Relaxed surfaces of BN (F-43m)

Miller indices refer to the conventional cell with roughly a = 3.6 Å. A slab's termination, or an adsorbate's site, needn't be the most stable one. Unless it was free, the lattice is the bulk crystal's, which may come from another functional.

A (110) slab (6 B and 6 N atoms), relaxed in RPBE:
12
Lattice="2.5766 0 0 0 3.6439 0 0 0 19.6215" pbc="T T F"
N 1.288 0.834 6.592
B 0 0.168 6.814
B 1.288 1.809 7.819
N 0 2.693 7.844
N 1.288 0.89 9.171
B 0 3.627 9.184
B 1.288 1.805 10.438
N 0 2.712 10.45
N 1.288 0.871 11.778
B 0 3.631 11.803
B 1.288 1.99 12.807
N 0 2.656 13.03

A (110) slab with H added as an adsorbate (24 B, 1 H and 24 N atoms, net moment 0.3 μB), relaxed in RPBE with the first 24 atoms held:
49
Lattice="5.1532 3.6439 0 -5.1532 3.6439 0 0 0 19.6215" pbc="T T F"
N -3.865 4.478 5.342
N -1.288 4.478 5.342
N 1.288 4.478 5.342
N 3.865 4.478 5.342
B 0 0.168 5.564
B -2.577 3.812 5.564
B 0 3.812 5.564
B 2.577 3.812 5.564
B -1.288 1.809 6.569
B 1.288 1.809 6.569
N -2.577 2.693 6.594
N 0 2.693 6.594
N 2.577 2.693 6.594
B -1.288 5.453 6.569
B 1.288 5.453 6.569
N 0 6.337 6.594
B -2.577 3.627 7.934
B 0 3.627 7.934
B 2.577 3.627 7.934
N -3.865 4.534 7.921
N -1.288 4.534 7.921
N 1.288 4.534 7.921
N 3.865 4.534 7.921
B 0 7.271 7.934
B -1.297 1.794 9.186
B 1.297 1.795 9.186
N -2.578 2.706 9.21
N 0 2.702 9.218
N 2.578 2.706 9.21
B -1.287 5.447 9.184
B 1.287 5.447 9.184
N 0 6.352 9.208
B -2.573 3.607 10.549
B 0 3.638 10.48
B 2.573 3.607 10.549
N -3.864 4.514 10.522
N -1.283 4.506 10.53
N 1.283 4.506 10.53
N 3.864 4.514 10.522
B 0 7.252 10.554
B -1.349 1.944 11.562
B 1.349 1.944 11.561
B -1.28 5.644 11.558
B 1.28 5.644 11.558
N -2.581 2.647 11.812
N 0 2.607 11.821
N 2.581 2.647 11.812
N 0 6.3 11.803
H 0 3.2 12.655

A (110) slab with H added as an adsorbate (24 B, 1 H and 24 N atoms, net moment 1 μB), relaxed in RPBE with the first 24 atoms held:
49
Lattice="5.1532 3.6439 0 -5.1532 3.6439 0 0 0 19.6215" pbc="T T F"
N -3.865 4.478 5.342
N -1.288 4.478 5.342
N 1.288 4.478 5.342
N 3.865 4.478 5.342
B 0 0.168 5.564
B -2.577 3.812 5.564
B 0 3.812 5.564
B 2.577 3.812 5.564
B -1.288 1.809 6.569
B 1.288 1.809 6.569
N -2.577 2.693 6.594
N 0 2.693 6.594
N 2.577 2.693 6.594
B -1.288 5.453 6.569
B 1.288 5.453 6.569
N 0 6.337 6.594
B -2.577 3.627 7.934
B 0 3.627 7.934
B 2.577 3.627 7.934
N -3.865 4.534 7.921
N -1.288 4.534 7.921
N 1.288 4.534 7.921
N 3.865 4.534 7.921
B 0 7.271 7.934
B -1.287 1.805 9.187
B 1.288 1.798 9.22
N -2.578 2.711 9.198
N -0.001 2.708 9.198
N 2.578 2.708 9.197
B -1.289 5.449 9.187
B 1.288 5.45 9.187
N 0.001 6.355 9.198
B 0.002 3.619 10.541
B 2.574 3.619 10.541
N -3.865 4.525 10.504
N -1.288 4.515 10.521
N 1.288 4.506 10.526
N 3.865 4.515 10.521
B -5.146 3.645 10.56
B -2.585 3.645 10.559
B 1.288 5.629 11.543
B -1.308 1.988 11.551
B -1.269 5.632 11.551
N -0.022 2.649 11.727
N 2.598 2.647 11.726
N -2.585 2.652 11.77
N 0.007 6.296 11.77
B 1.288 1.88 11.919
H 1.288 1.158 12.889

A (110) slab (12 B and 12 N atoms), relaxed in r2SCAN:
24
Lattice="2.543 0 0 0 3.5964 0 0 0 27.1666" pbc="T T F"
N 1.272 0.836 6.558
B 0 0.172 6.772
B 1.272 1.796 7.78
N 0 2.671 7.806
N 1.272 0.892 9.116
B 0 3.592 9.127
B 1.272 1.785 10.388
N 0 2.686 10.389
N 1.272 0.889 11.668
B 0 3.586 11.669
B 1.272 1.787 12.945
N 0 2.687 12.944
N 1.272 0.888 14.222
B 0 3.585 14.222
B 1.272 1.788 15.498
N 0 2.687 15.498
N 1.272 0.887 16.778
B 0 3.584 16.779
B 1.272 1.794 18.039
N 0 2.69 18.051
N 1.272 0.873 19.361
B 0 3.595 19.386
B 1.272 1.971 20.395
N 0 2.634 20.608

A (110) slab (24 B and 24 N atoms), relaxed in r2SCAN:
48
Lattice="2.543 0 0 0 7.1928 0 0 0 28.4381" pbc="T T F"
N 1.272 0.847 6.536
B 0 0.163 6.692
B 1.272 2.148 7.275
N 0 6.009 7.361
N 0 2.759 7.659
B 1.272 5.456 7.827
B 0 3.578 8.935
N 1.272 4.506 9
N 1.272 0.797 9.229
B 0 0.131 9.403
N 0 2.701 10.327
B 1.272 1.817 10.356
B 1.272 5.35 10.369
N 0 6.223 10.4
B 0 3.567 11.626
N 1.272 4.461 11.639
N 1.272 0.889 11.693
B 0 7.184 11.708
N 0 2.676 12.93
B 1.272 5.366 12.931
N 0 6.267 12.949
B 1.272 1.779 12.95
N 1.272 0.876 14.235
B 0 3.574 14.2
N 1.272 4.473 14.204
B 0 7.17 14.238
B 1.272 1.769 15.507
N 0 2.671 15.489
B 1.272 5.376 15.488
N 0 6.272 15.508
B 0 3.588 16.73
N 1.272 4.485 16.745
N 1.272 0.865 16.799
B 0 7.164 16.812
N 0 2.627 18.039
B 1.272 1.754 18.069
B 1.272 5.413 18.083
N 0 6.298 18.111
B 0 3.728 19.035
N 1.272 4.394 19.209
N 1.272 0.91 19.438
B 0 7.174 19.503
B 1.272 1.86 20.611
N 0 6.355 20.779
N 0 2.413 21.077
B 1.272 5.745 21.163
B 0 3.76 21.746
N 1.272 4.443 21.903

A (110) slab (32 B and 32 N atoms), relaxed in r2SCAN with the first 20 atoms held:
64
Lattice="2.543 0 0 0 7.1928 0 0 0 33.5242" pbc="T T F"
B 0 0 14.219
N 1.272 0.899 14.219
B 0 3.596 14.219
N 1.272 4.495 14.219
B 1.272 1.798 15.491
N 0 2.697 15.491
B 1.272 5.395 15.491
N 0 6.294 15.491
B 0 0 16.762
N 1.272 0.899 16.762
B 0 3.596 16.762
N 1.272 4.495 16.762
B 1.272 1.798 18.034
N 0 2.697 18.034
B 1.272 5.395 18.034
N 0 6.294 18.034
B 0 0 19.305
N 1.272 0.899 19.305
B 0 3.596 19.305
N 1.272 4.495 19.305
N 1.272 0.868 6.535
B 0 0.185 6.693
B 1.272 2.17 7.276
N 0 6.031 7.364
N 0 2.781 7.659
B 1.272 5.478 7.83
B 0 3.598 8.937
N 1.272 4.527 9.002
N 1.272 0.819 9.227
B 0 0.152 9.399
N 0 2.723 10.328
B 1.272 1.838 10.354
B 1.272 5.371 10.37
N 0 6.244 10.398
B 0 3.59 11.629
N 1.272 4.483 11.642
B 0 0.013 11.703
N 1.272 0.913 11.689
B 1.272 1.805 12.945
N 0 2.703 12.934
B 1.272 5.385 12.933
N 0 6.287 12.943
B 1.272 1.789 20.591
N 0 2.69 20.581
B 1.272 5.402 20.579
N 0 6.299 20.591
B 0 3.61 21.822
N 1.272 4.509 21.836
N 1.272 0.886 21.882
B 0 7.186 21.895
N 0 2.648 23.126
B 1.272 1.775 23.154
B 1.272 5.435 23.17
N 0 6.32 23.196
B 0 3.748 24.125
N 1.272 4.415 24.297
N 1.272 0.931 24.522
B 0 0.002 24.588
B 1.272 1.881 25.694
N 0 6.377 25.865
N 0 2.435 26.16
B 1.272 5.767 26.249
B 0 3.781 26.831
N 1.272 4.465 26.989

A (110) slab (16 B and 16 N atoms), relaxed in r2SCAN with the first 8 atoms held:
32
Lattice="2.543 0 0 0 3.5964 0 0 0 32.2527" pbc="T T F"
B 0 0 14.219
N 1.272 0.899 14.219
B 1.272 1.798 15.491
N 0 2.697 15.491
B 0 0 16.762
N 1.272 0.899 16.762
B 1.272 1.798 18.034
N 0 2.697 18.034
N 1.272 0.845 6.551
B 0 0.182 6.765
B 1.272 1.806 7.774
N 0 2.681 7.8
B 0 0.005 9.121
N 1.272 0.901 9.109
B 1.272 1.796 10.382
N 0 2.695 10.383
B 0 0 11.663
N 1.272 0.899 11.664
B 1.272 1.798 12.94
N 0 2.698 12.94
B 0 0 19.313
N 1.272 0.9 19.313
B 1.272 1.798 20.589
N 0 2.697 20.589
N 1.272 0.897 21.869
B 0 3.594 21.871
B 1.272 1.803 23.132
N 0 2.699 23.143
B 0 0.008 24.479
N 1.272 0.882 24.453
B 1.272 1.981 25.488
N 0 2.644 25.702
